Relaxed structures from a DFT study of a free-standing (-101) film of 8 cation layers cut from monoclinic (P21/c) HfO2; at -1.5% biaxial strain, bare

They can include metastable forms, forms that only their symmetry keeps from distorting, and reference structures, such as a clean host or a free molecule. Many lattices were held, and may come from another functional. Learned potentials proposed many of the starting structures, and made any amorphous part.

A bulk crystal (HfO2), relaxed in r2SCAN+rVV10 with the lattice of the film's plane held:
{"group": "P2_1/c", "cell": {"a": 5.129, "b": 5.105, "c": 5.267, "beta": 101.3}, "sites": [["Hf", "4e", 0.2774, 0.0425, 0.2063], ["O", "4e", 0.0685, 0.1659, 0.8407], ["O", "4e", 0.4465, 0.7436, 0.9818]]}

A film (16 Hf and 32 O atoms), relaxed in r2SCAN+rVV10:
48
Lattice="5.1051 0 0 0 6.5924 0 0 0 30.2" pbc="T T F"
O 2.08 4.627 7.019
O 1.361 0.982 7.927
Hf 2.41 2.874 7.936
O 3.813 1.271 8.136
Hf 2.676 6.054 8.326
O 3.644 4.166 8.857
O 1.023 3.103 9.291
Hf 0.192 1.163 9.648
O 1.283 5.807 9.851
O 3.874 6.26 10.214
Hf 4.913 4.356 10.406
O 4.182 2.45 10.86
O 1.636 1.338 11.201
Hf 2.352 6.077 11.793
O 1.329 4.127 11.949
O 3.817 4.565 12.226
Hf 2.776 2.613 12.332
O 3.464 0.73 12.943
O 0.906 6.246 13.228
Hf 0.232 4.343 13.816
O 1.264 2.403 13.952
O 3.868 2.858 14.221
Hf 4.909 0.927 14.383
O 4.228 5.617 14.964
O 1.675 4.539 15.237
Hf 2.356 2.636 15.818
O 1.315 0.707 15.98
O 3.816 1.16 16.248
Hf 2.784 5.813 16.385
O 3.458 3.911 16.973
O 0.91 2.834 17.258
Hf 0.222 0.951 17.87
O 1.264 5.592 17.975
O 3.88 6.03 18.252
Hf 4.904 4.079 18.408
O 4.187 2.227 18.999
O 1.627 1.113 19.343
Hf 2.36 5.8 19.796
O 1.322 3.898 19.987
O 3.835 4.349 20.349
Hf 2.745 2.402 20.553
O 3.579 0.461 20.906
O 1.097 5.99 21.349
Hf 0.123 4.103 21.874
O 1.261 2.294 22.065
Hf 4.963 0.69 22.265
O 3.914 2.581 22.274
O 4.63 5.529 23.181
